Relaxed crystal structures

Ca3N2 (Ia-3), relaxed in r2SCAN:
{"group": "Ia-3", "cell": {"a": 11.395}, "sites": [["Ca", "48e", 0.3895, 0.154, 0.3826], ["N", "8b", 0.25, 0.25, 0.25], ["N", "24d", 0.9606, 0, 0.25]]}

Ca2AgN (R-3m), relaxed in r2SCAN:
{"group": "R-3m", "cell": {"a": 3.609, "c": 21.982}, "sites": [["Ca", "6c", 0, 0, 0.277], ["N", "3a", 0, 0, 0], ["Ag", "3b", 0, 0, 0.5]]}

Ca3N2 (R-3c), relaxed in r2SCAN:
{"group": "R-3c", "cell": {"a": 6.156, "c": 16.505}, "sites": [["Ca", "18e", 0.2991, 0, 0.25], ["N", "12c", 0, 0, 0.3539]]}

CaAgN (I4/mmm), relaxed in r2SCAN:
{"group": "I4/mmm", "cell": {"a": 9.46, "c": 4.926}, "sites": [["Ca", "8j", 0.1723, 0.5, 0], ["Ag", "8h", 0.1591, 0.1591, 0], ["N", "8i", 0.315, 0, 0]]}

CaAgN (I4/mmm), relaxed in r2SCANh:
{"group": "I4/mmm", "cell": {"a": 9.47, "c": 4.918}, "sites": [["Ca", "8j", 0.1717, 0.5, 0], ["Ag", "8h", 0.1586, 0.1586, 0], ["N", "8i", 0.3143, 0, 0]]}

Ca(N3)2 (Fddd), relaxed in r2SCAN:
{"group": "Fddd", "origin": 1, "cell": {"a": 11.284, "b": 11.047, "c": 5.907}, "sites": [["Ca", "8a", 0, 0, 0], ["N", "16e", 0.3744, 0, 0], ["N", "32h", 0.3763, 0.0684, 0.1512]]}

Ca3N2 (Pbcn), relaxed in r2SCAN:
{"group": "Pbcn", "cell": {"a": 8.895, "b": 6.174, "c": 6.316}, "sites": [["Ca", "8d", 0.8474, 0.6065, 0.1053], ["Ca", "4c", 0, 0.0441, 0.25], ["N", "8d", 0.1122, 0.7528, 0.0312]]}

Ca3N2 (C2/m), relaxed in r2SCAN:
{"group": "C2/m", "cell": {"a": 14.873, "b": 3.774, "c": 9.29, "beta": 100.54}, "sites": [["N", "4i", 0.641, 0, 0.4883], ["N", "4i", 0.6826, 0, 0.1306], ["N", "4i", 0.9691, 0, 0.1885], ["Ca", "4i", 0.1265, 0, 0.2787], ["Ca", "4i", 0.8278, 0, 0.0343], ["Ca", "4i", 0.7903, 0, 0.3788], ["Ca", "4i", 0.4695, 0, 0.3402], ["Ca", "2b", 0, 0.5, 0]]}

Ca3N2 (P-3m1), relaxed in r2SCAN:
{"group": "P-3m1", "cell": {"a": 3.879, "c": 6.561}, "sites": [["N", "2d", "1/3", "2/3", 0.2374], ["Ca", "2d", "1/3", "2/3", 0.6606], ["Ca", "1a", 0, 0, 0]]}
